Relaxed structures from a DFT study of AlMe2Cl adsorbed on Pt(111), with a quarter layer of O in fcc hollows (2×2)

They can include metastable forms and reference structures, such as a clean host or a free molecule. Learned potentials proposed many of the starting structures, and made any amorphous part.

A slab (AlC2ClH6O4Pt64), relaxed in r2SCAN+rVV10 with the first 32 atoms held:
78
Lattice="11.1024 0 0 -5.5512 9.615 0 0 0 29" pbc="T T F"
Pt 0 1.603 5
Pt 2.776 1.603 5
Pt 5.551 1.603 5
Pt 8.327 1.603 5
Pt -1.388 4.006 5
Pt 1.388 4.006 5
Pt 4.163 4.006 5
Pt 6.939 4.006 5
Pt -2.776 6.41 5
Pt 0 6.41 5
Pt 2.776 6.41 5
Pt 5.551 6.41 5
Pt -4.163 8.814 5
Pt -1.388 8.814 5
Pt 1.388 8.814 5
Pt 4.163 8.814 5
Pt 1.388 0.801 7.266
Pt 4.163 0.801 7.266
Pt 6.939 0.801 7.266
Pt 9.715 0.801 7.266
Pt 0 3.205 7.266
Pt 2.776 3.205 7.266
Pt 5.551 3.205 7.266
Pt 8.327 3.205 7.266
Pt -1.388 5.609 7.266
Pt 1.388 5.609 7.266
Pt 4.163 5.609 7.266
Pt 6.939 5.609 7.266
Pt -2.776 8.012 7.266
Pt 0 8.012 7.266
Pt 2.776 8.012 7.266
Pt 5.551 8.012 7.266
Pt -1.357 2.377 9.491
Pt 4.205 2.379 9.482
Pt -2.753 4.789 9.503
Pt 0.035 4.786 9.496
Pt 2.808 4.793 9.507
Pt 5.596 4.794 9.498
Pt -4.127 7.203 9.525
Pt 1.43 7.185 9.5
Pt -5.51 9.589 9.531
Pt -2.746 9.589 9.496
Pt 0.034 9.601 9.491
Pt 2.823 9.595 9.496
Pt 1.41 2.397 9.612
Pt 6.984 2.385 9.631
Pt -1.343 7.168 9.613
Pt 4.203 7.186 9.628
Pt -1.339 3.974 11.741
Pt 4.221 3.97 11.732
Pt 1.442 8.782 11.733
Pt 2.763 1.633 11.761
Pt 5.663 1.609 11.834
Pt -1.319 8.705 11.772
Pt -4.098 8.787 11.828
Pt 0.075 1.621 11.853
Pt 8.336 1.6 11.858
Pt 1.428 3.937 11.865
Pt 6.987 3.918 11.881
Pt -2.673 6.386 11.859
Pt 0.014 6.394 11.852
Pt 2.876 6.411 11.878
Pt 5.547 6.397 11.861
Pt 4.2 8.723 11.873
O 4.163 0.742 13.041
O 9.767 0.77 13.007
O 1.443 5.579 13.02
O 6.996 5.574 13.007
Cl -3.922 8.889 14.247
Al 3.592 0.433 14.773
H 2.255 2.614 14.884
H -0.698 7.825 14.939
C 3.052 2.163 15.484
H 3.891 2.866 15.489
C -0.726 8.745 15.531
H 0.294 9.143 15.561
H 2.684 2.092 16.512
H -0.993 8.466 16.554

A slab (AlC2ClH6O4Pt64), relaxed in r2SCAN+rVV10 with the first 32 atoms held:
78
Lattice="11.1024 0 0 -5.5512 9.615 0 0 0 29" pbc="T T F"
Pt 0 1.603 5
Pt 2.776 1.603 5
Pt 5.551 1.603 5
Pt 8.327 1.603 5
Pt -1.388 4.006 5
Pt 1.388 4.006 5
Pt 4.163 4.006 5
Pt 6.939 4.006 5
Pt -2.776 6.41 5
Pt 0 6.41 5
Pt 2.776 6.41 5
Pt 5.551 6.41 5
Pt -4.163 8.814 5
Pt -1.388 8.814 5
Pt 1.388 8.814 5
Pt 4.163 8.814 5
Pt 1.388 0.801 7.266
Pt 4.163 0.801 7.266
Pt 6.939 0.801 7.266
Pt 9.715 0.801 7.266
Pt 0 3.205 7.266
Pt 2.776 3.205 7.266
Pt 5.551 3.205 7.266
Pt 8.327 3.205 7.266
Pt -1.388 5.609 7.266
Pt 1.388 5.609 7.266
Pt 4.163 5.609 7.266
Pt 6.939 5.609 7.266
Pt -2.776 8.012 7.266
Pt 0 8.012 7.266
Pt 2.776 8.012 7.266
Pt 5.551 8.012 7.266
Pt -1.351 2.396 9.524
Pt 4.205 2.378 9.5
Pt -2.734 4.782 9.531
Pt 0.03 4.782 9.496
Pt 2.809 4.793 9.491
Pt 5.598 4.788 9.496
Pt -4.133 7.185 9.492
Pt 1.43 7.188 9.482
Pt -5.528 9.597 9.503
Pt -2.741 9.593 9.496
Pt 0.032 9.6 9.507
Pt 2.82 9.601 9.498
Pt 1.433 2.361 9.613
Pt 6.978 2.379 9.627
Pt -1.366 7.205 9.612
Pt 4.208 7.193 9.631
Pt 4.217 3.976 11.733
Pt -4.115 8.782 11.741
Pt 1.445 8.778 11.733
Pt 1.457 3.898 11.774
Pt -1.322 3.98 11.827
Pt -0.014 6.441 11.761
Pt 2.887 6.417 11.834
Pt 0.102 1.579 11.858
Pt 2.789 1.587 11.852
Pt 5.652 1.604 11.878
Pt 8.323 1.591 11.859
Pt 6.975 3.916 11.873
Pt -2.701 6.429 11.854
Pt 5.56 6.409 11.858
Pt -1.347 8.746 11.865
Pt 4.211 8.727 11.881
O 4.218 0.773 13.019
O 9.771 0.768 13.007
O 1.385 5.551 13.042
O 6.991 5.578 13.007
Cl -1.142 4.073 14.247
Al 0.798 5.267 14.771
H -0.628 7.389 14.875
H 2.107 3.08 14.97
H 1.039 7.744 15.329
C 0.233 7.009 15.434
C 2.032 3.991 15.571
H 3.04 4.413 15.65
H -0.048 6.987 16.491
H 1.727 3.692 16.578

A slab (AlC2ClH6O4Pt64), relaxed in r2SCAN+rVV10 with the first 32 atoms held:
78
Lattice="11.1024 0 0 -5.5512 9.615 0 0 0 29" pbc="T T F"
Pt 0 1.603 5
Pt 2.776 1.603 5
Pt 5.551 1.603 5
Pt 8.327 1.603 5
Pt -1.388 4.006 5
Pt 1.388 4.006 5
Pt 4.163 4.006 5
Pt 6.939 4.006 5
Pt -2.776 6.41 5
Pt 0 6.41 5
Pt 2.776 6.41 5
Pt 5.551 6.41 5
Pt -4.163 8.814 5
Pt -1.388 8.814 5
Pt 1.388 8.814 5
Pt 4.163 8.814 5
Pt 1.388 0.801 7.266
Pt 4.163 0.801 7.266
Pt 6.939 0.801 7.266
Pt 9.715 0.801 7.266
Pt 0 3.205 7.266
Pt 2.776 3.205 7.266
Pt 5.551 3.205 7.266
Pt 8.327 3.205 7.266
Pt -1.388 5.609 7.266
Pt 1.388 5.609 7.266
Pt 4.163 5.609 7.266
Pt 6.939 5.609 7.266
Pt -2.776 8.012 7.266
Pt 0 8.012 7.266
Pt 2.776 8.012 7.266
Pt 5.551 8.012 7.266
Pt -1.353 2.379 9.5
Pt 4.203 2.395 9.524
Pt -2.752 4.789 9.505
Pt 0.034 4.792 9.483
Pt 2.813 4.786 9.502
Pt 5.578 4.777 9.524
Pt -4.123 7.183 9.491
Pt 1.418 7.189 9.483
Pt -5.519 9.596 9.507
Pt -2.731 9.594 9.491
Pt 0.027 9.603 9.505
Pt 2.814 9.597 9.5
Pt 1.422 2.361 9.611
Pt 6.98 2.38 9.625
Pt -1.356 7.193 9.632
Pt 4.217 7.203 9.612
Pt -1.33 3.977 11.737
Pt -4.106 8.78 11.739
Pt 1.442 8.778 11.737
Pt 2.772 1.573 11.84
Pt 1.417 3.898 11.773
Pt 4.209 3.98 11.825
Pt -0.014 6.418 11.825
Pt 2.883 6.439 11.773
Pt 5.575 6.427 11.84
Pt 0.089 1.594 11.872
Pt 5.659 1.594 11.873
Pt 8.331 1.6 11.861
Pt 7 3.917 11.873
Pt -2.682 6.411 11.872
Pt -1.343 8.732 11.872
Pt 4.215 8.74 11.872
O 4.216 0.77 13.006
O 9.768 0.77 13.018
O 1.494 5.547 13.047
O 6.992 5.579 13.006
Cl 4.037 4.079 14.244
Al 2.064 5.216 14.775
H 0.83 2.978 14.909
H 3.374 7.41 14.91
C 0.839 3.893 15.511
H -0.187 4.277 15.533
C 2.593 6.938 15.515
H 1.745 7.63 15.547
H 1.1 3.608 16.534
H 2.979 6.851 16.534

A slab (AlC2ClH6O4Pt64), relaxed in r2SCAN+rVV10 with the first 32 atoms held:
78
Lattice="11.1024 0 0 -5.5512 9.615 0 0 0 29" pbc="T T F"
Pt 0 1.603 5
Pt 2.776 1.603 5
Pt 5.551 1.603 5
Pt 8.327 1.603 5
Pt -1.388 4.006 5
Pt 1.388 4.006 5
Pt 4.163 4.006 5
Pt 6.939 4.006 5
Pt -2.776 6.41 5
Pt 0 6.41 5
Pt 2.776 6.41 5
Pt 5.551 6.41 5
Pt -4.163 8.814 5
Pt -1.388 8.814 5
Pt 1.388 8.814 5
Pt 4.163 8.814 5
Pt 1.388 0.801 7.266
Pt 4.163 0.801 7.266
Pt 6.939 0.801 7.266
Pt 9.715 0.801 7.266
Pt 0 3.205 7.266
Pt 2.776 3.205 7.266
Pt 5.551 3.205 7.266
Pt 8.327 3.205 7.266
Pt -1.388 5.609 7.266
Pt 1.388 5.609 7.266
Pt 4.163 5.609 7.266
Pt 6.939 5.609 7.266
Pt -2.776 8.012 7.266
Pt 0 8.012 7.266
Pt 2.776 8.012 7.266
Pt 5.551 8.012 7.266
Pt -1.352 2.372 9.498
Pt 4.207 2.39 9.524
Pt -2.746 4.785 9.497
Pt 0.049 4.777 9.503
Pt 5.575 4.771 9.513
Pt -4.125 7.169 9.497
Pt 1.44 7.175 9.499
Pt -5.516 9.579 9.502
Pt -2.727 9.59 9.494
Pt 0.037 9.584 9.508
Pt 2.817 9.582 9.505
Pt 1.432 2.36 9.624
Pt 6.984 2.366 9.61
Pt 2.811 4.769 9.556
Pt -1.372 7.198 9.571
Pt 4.222 7.188 9.591
Pt -1.331 3.974 11.737
Pt -4.098 8.751 11.733
Pt 0.093 1.568 11.819
Pt 2.772 1.56 11.819
Pt 7.014 3.901 11.843
Pt 0.085 6.364 11.792
Pt 5.553 6.41 11.816
Pt 1.45 8.731 11.767
Pt 5.667 1.567 11.853
Pt 8.337 1.572 11.853
Pt 1.393 3.978 11.891
Pt 4.227 3.957 11.852
Pt -2.633 6.403 11.856
Pt 2.792 6.358 11.891
Pt -1.314 8.68 11.864
Pt 4.2 8.679 11.869
O 4.227 0.745 12.988
O 9.774 0.737 13.003
O 7.008 5.566 12.968
O 1.312 4.251 14.015
Al 2.631 5.463 14.143
Cl 4.376 4.04 14.325
H 0.102 2.699 14.626
H 1.852 2.356 14.701
C 1.083 3.118 14.854
H 1.643 7.358 15.515
C 2.524 6.72 15.619
H 3.405 7.365 15.637
H 1.103 3.456 15.893
H 2.462 6.2 16.579

A slab (AlC2ClH6O4Pt64), relaxed in rev-vdW-DF2 with the first 32 atoms held:
78
Lattice="11.1835 0 0 -5.5917 9.6852 0 0 0 29.2117" pbc="T T F"
Pt 0 1.615 5.037
Pt 2.796 1.615 5.037
Pt 5.591 1.615 5.037
Pt 8.388 1.615 5.037
Pt -1.398 4.035 5.037
Pt 1.398 4.035 5.037
Pt 4.193 4.035 5.037
Pt 6.99 4.035 5.037
Pt -2.796 6.457 5.037
Pt 0 6.457 5.037
Pt 2.796 6.457 5.037
Pt 5.592 6.457 5.037
Pt -4.193 8.878 5.037
Pt -1.398 8.878 5.037
Pt 1.398 8.878 5.037
Pt 4.193 8.878 5.037
Pt 1.398 0.807 7.319
Pt 4.193 0.807 7.319
Pt 6.99 0.807 7.319
Pt 9.786 0.807 7.319
Pt 0 3.228 7.319
Pt 2.796 3.228 7.319
Pt 5.592 3.228 7.319
Pt 8.388 3.228 7.319
Pt -1.398 5.65 7.319
Pt 1.398 5.65 7.319
Pt 4.193 5.65 7.319
Pt 6.99 5.65 7.319
Pt -2.796 8.07 7.319
Pt 0 8.07 7.319
Pt 2.796 8.07 7.319
Pt 5.592 8.07 7.319
Pt -1.374 2.398 9.559
Pt 4.228 2.401 9.55
Pt -2.78 4.828 9.57
Pt 0.028 4.826 9.563
Pt 2.82 4.832 9.574
Pt 5.63 4.833 9.565
Pt 1.432 7.242 9.567
Pt -4.165 7.259 9.592
Pt -5.557 9.663 9.598
Pt -2.773 9.664 9.563
Pt 0.027 9.675 9.558
Pt 2.836 9.67 9.563
Pt 1.414 2.418 9.68
Pt 7.026 2.407 9.699
Pt -1.362 7.227 9.68
Pt 4.225 7.244 9.695
Pt 2.777 1.648 11.847
Pt -1.36 4.009 11.82
Pt 4.241 4.005 11.812
Pt 1.441 8.853 11.812
Pt 0.066 1.637 11.932
Pt 5.689 1.623 11.916
Pt 8.386 1.617 11.94
Pt 1.429 3.973 11.946
Pt -2.704 6.439 11.937
Pt 0.003 6.447 11.933
Pt 5.578 6.449 11.94
Pt -1.339 8.781 11.854
Pt -4.136 8.857 11.912
Pt 7.026 3.953 11.962
Pt 2.885 6.463 11.957
Pt 4.221 8.795 11.95
O 9.829 0.78 13.102
O 1.443 5.626 13.114
O 7.037 5.62 13.101
O 4.179 0.751 13.153
Cl -3.964 8.958 14.349
Al 3.612 0.422 14.901
H 2.296 2.633 15.036
H -0.722 7.863 15.043
C 3.069 2.146 15.653
H 3.927 2.836 15.717
C -0.753 8.78 15.654
H 0.274 9.179 15.707
H 2.66 2.033 16.669
H -1.047 8.49 16.674

A slab (AlC2ClH6O4Pt64), relaxed in vdW-DF2 with the first 32 atoms held:
78
Lattice="11.6431 0 0 -5.8215 10.0832 0 0 0 30.4123" pbc="T T F"
Pt 0 1.681 5.244
Pt 2.911 1.681 5.244
Pt 5.821 1.681 5.244
Pt 8.732 1.681 5.244
Pt -1.456 4.201 5.244
Pt 1.456 4.201 5.244
Pt 4.366 4.201 5.244
Pt 7.277 4.201 5.244
Pt -2.911 6.722 5.244
Pt 0 6.722 5.244
Pt 2.911 6.722 5.244
Pt 5.821 6.722 5.244
Pt -4.366 9.243 5.244
Pt -1.456 9.243 5.244
Pt 1.456 9.243 5.244
Pt 4.366 9.243 5.244
Pt 1.456 0.84 7.62
Pt 4.366 0.84 7.62
Pt 7.277 0.84 7.62
Pt 10.188 0.84 7.62
Pt 0 3.361 7.62
Pt 2.911 3.361 7.62
Pt 5.821 3.361 7.62
Pt 8.732 3.361 7.62
Pt -1.456 5.882 7.62
Pt 1.456 5.882 7.62
Pt 4.366 5.882 7.62
Pt 7.277 5.882 7.62
Pt -2.911 8.402 7.62
Pt 0 8.402 7.62
Pt 2.911 8.402 7.62
Pt 5.821 8.402 7.62
Pt -1.433 2.485 9.949
Pt 4.417 2.493 9.94
Pt -2.882 10.055 9.947
Pt 0.033 5.019 9.952
Pt 2.944 5.03 9.969
Pt 5.872 5.034 9.959
Pt 8.742 5.021 9.964
Pt 1.503 7.534 9.959
Pt -4.332 7.558 9.994
Pt -5.78 10.052 10.001
Pt 0.038 10.075 9.952
Pt 2.969 10.062 9.958
Pt 1.473 2.521 10.059
Pt 7.32 2.495 10.098
Pt -1.403 7.506 10.06
Pt 4.408 7.532 10.093
Pt 2.873 1.728 12.312
Pt -1.411 4.157 12.294
Pt 4.437 4.159 12.29
Pt -1.373 9.091 12.323
Pt 1.525 9.206 12.291
Pt 0.11 1.716 12.441
Pt -4.29 9.196 12.401
Pt 5.97 1.696 12.478
Pt 8.706 1.687 12.482
Pt 1.502 4.097 12.463
Pt 7.323 4.06 12.508
Pt -2.763 6.702 12.456
Pt -0.005 6.716 12.454
Pt 3.051 6.733 12.498
Pt 5.789 6.72 12.485
Pt 4.413 9.103 12.492
O 10.254 0.807 13.533
O 7.351 5.838 13.538
O 4.345 0.759 13.587
O 1.512 5.842 13.559
Cl -3.993 9.404 14.972
Al 3.872 0.475 15.39
H 2.604 2.724 15.616
H -0.7 8.298 15.604
H 4.283 2.9 16.142
C -0.672 9.254 16.135
H 0.353 9.637 16.074
C 3.415 2.231 16.162
H 3.1 2.136 17.205
H -0.881 9.052 17.19

A slab (AlC2ClH6O4Pt64), relaxed in rev-vdW-DF2 with the first 32 atoms held:
78
Lattice="11.1835 0 0 -5.5917 9.6852 0 0 0 29.2117" pbc="T T F"
Pt 0 1.615 5.037
Pt 2.796 1.615 5.037
Pt 5.591 1.615 5.037
Pt 8.388 1.615 5.037
Pt -1.398 4.035 5.037
Pt 1.398 4.035 5.037
Pt 4.193 4.035 5.037
Pt 6.99 4.035 5.037
Pt -2.796 6.457 5.037
Pt 0 6.457 5.037
Pt 2.796 6.457 5.037
Pt 5.592 6.457 5.037
Pt -4.193 8.878 5.037
Pt -1.398 8.878 5.037
Pt 1.398 8.878 5.037
Pt 4.193 8.878 5.037
Pt 1.398 0.807 7.319
Pt 4.193 0.807 7.319
Pt 6.99 0.807 7.319
Pt 9.786 0.807 7.319
Pt 0 3.228 7.319
Pt 2.796 3.228 7.319
Pt 5.592 3.228 7.319
Pt 8.388 3.228 7.319
Pt -1.398 5.65 7.319
Pt 1.398 5.65 7.319
Pt 4.193 5.65 7.319
Pt 6.99 5.65 7.319
Pt -2.796 8.07 7.319
Pt 0 8.07 7.319
Pt 2.796 8.07 7.319
Pt 5.592 8.07 7.319
Pt -1.371 2.394 9.565
Pt 4.229 2.412 9.591
Pt -2.775 4.825 9.565
Pt 0.043 4.817 9.57
Pt 2.824 4.81 9.622
Pt 5.608 4.812 9.58
Pt -4.164 7.228 9.564
Pt 1.44 7.233 9.565
Pt -1.39 7.255 9.64
Pt -5.565 9.656 9.568
Pt -2.756 9.666 9.562
Pt 0.028 9.66 9.576
Pt 2.828 9.658 9.572
Pt 1.432 2.385 9.688
Pt 7.025 2.389 9.678
Pt 4.243 7.247 9.656
Pt -1.351 4.012 11.816
Pt -4.142 8.825 11.813
Pt 1.447 8.8 11.846
Pt 0.081 1.588 11.902
Pt 2.781 1.58 11.902
Pt 5.695 1.586 11.934
Pt 8.387 1.591 11.935
Pt 7.053 3.939 11.922
Pt 4.243 3.995 11.932
Pt 0.071 6.418 11.873
Pt -2.669 6.457 11.937
Pt 5.583 6.464 11.898
Pt -1.338 8.754 11.945
Pt 4.219 8.753 11.947
Pt 1.392 4.012 11.973
Pt 2.802 6.41 11.966
O 9.834 0.749 13.098
O 4.247 0.759 13.084
O 7.048 5.613 13.065
O 1.309 4.303 14.131
Al 2.644 5.513 14.241
Cl 4.4 4.08 14.425
H 0.083 2.751 14.751
H 1.845 2.408 14.861
C 1.068 3.178 14.988
H 1.659 7.424 15.619
C 2.558 6.797 15.711
H 3.439 7.456 15.695
H 1.069 3.535 16.03
H 2.529 6.279 16.682

A slab (AlC2ClH6O4Pt64), relaxed in vdW-DF2 with the first 32 atoms held:
78
Lattice="11.6431 0 0 -5.8215 10.0832 0 0 0 30.4123" pbc="T T F"
Pt 0 1.681 5.244
Pt 2.911 1.681 5.244
Pt 5.821 1.681 5.244
Pt 8.732 1.681 5.244
Pt -1.456 4.201 5.244
Pt 1.456 4.201 5.244
Pt 4.366 4.201 5.244
Pt 7.277 4.201 5.244
Pt -2.911 6.722 5.244
Pt 0 6.722 5.244
Pt 2.911 6.722 5.244
Pt 5.821 6.722 5.244
Pt -4.366 9.243 5.244
Pt -1.456 9.243 5.244
Pt 1.456 9.243 5.244
Pt 4.366 9.243 5.244
Pt 1.456 0.84 7.62
Pt 4.366 0.84 7.62
Pt 7.277 0.84 7.62
Pt 10.188 0.84 7.62
Pt 0 3.361 7.62
Pt 2.911 3.361 7.62
Pt 5.821 3.361 7.62
Pt 8.732 3.361 7.62
Pt -1.456 5.882 7.62
Pt 1.456 5.882 7.62
Pt 4.366 5.882 7.62
Pt 7.277 5.882 7.62
Pt -2.911 8.402 7.62
Pt 0 8.402 7.62
Pt 2.911 8.402 7.62
Pt 5.821 8.402 7.62
Pt -1.425 2.473 9.958
Pt 4.413 2.499 9.989
Pt -2.891 5.015 9.962
Pt 0.049 4.999 9.951
Pt 2.949 4.998 10.011
Pt 5.852 4.992 9.971
Pt -4.327 7.51 9.951
Pt -1.434 7.545 10.025
Pt 1.521 7.521 9.951
Pt -5.788 10.036 9.964
Pt 0.038 10.049 9.976
Pt 2.962 10.043 9.972
Pt -2.856 10.058 9.953
Pt 1.499 2.475 10.09
Pt 7.327 2.464 10.069
Pt 4.421 7.523 10.057
Pt -1.402 4.151 12.291
Pt 0.108 6.657 12.34
Pt -4.284 9.15 12.287
Pt 1.537 9.126 12.337
Pt 0.123 1.638 12.405
Pt 2.866 1.63 12.419
Pt 4.452 4.114 12.398
Pt 5.804 6.713 12.386
Pt 5.982 1.644 12.474
Pt 8.713 1.634 12.48
Pt 7.37 4.019 12.459
Pt 1.458 4.16 12.459
Pt 2.929 6.613 12.527
Pt -2.704 6.718 12.472
Pt -1.349 9.047 12.475
Pt 4.401 9.023 12.491
O 10.262 0.738 13.531
O 4.429 0.767 13.51
O 7.36 5.814 13.47
O 1.407 4.522 14.713
Al 2.754 5.72 14.872
Cl 4.55 4.356 15.112
H 0.12 3.016 15.354
H 1.857 2.627 15.52
C 1.103 3.412 15.61
H 1.688 7.688 16.126
C 2.588 7.087 16.277
H 3.453 7.754 16.269
H 1.087 3.795 16.634
H 2.528 6.613 17.262
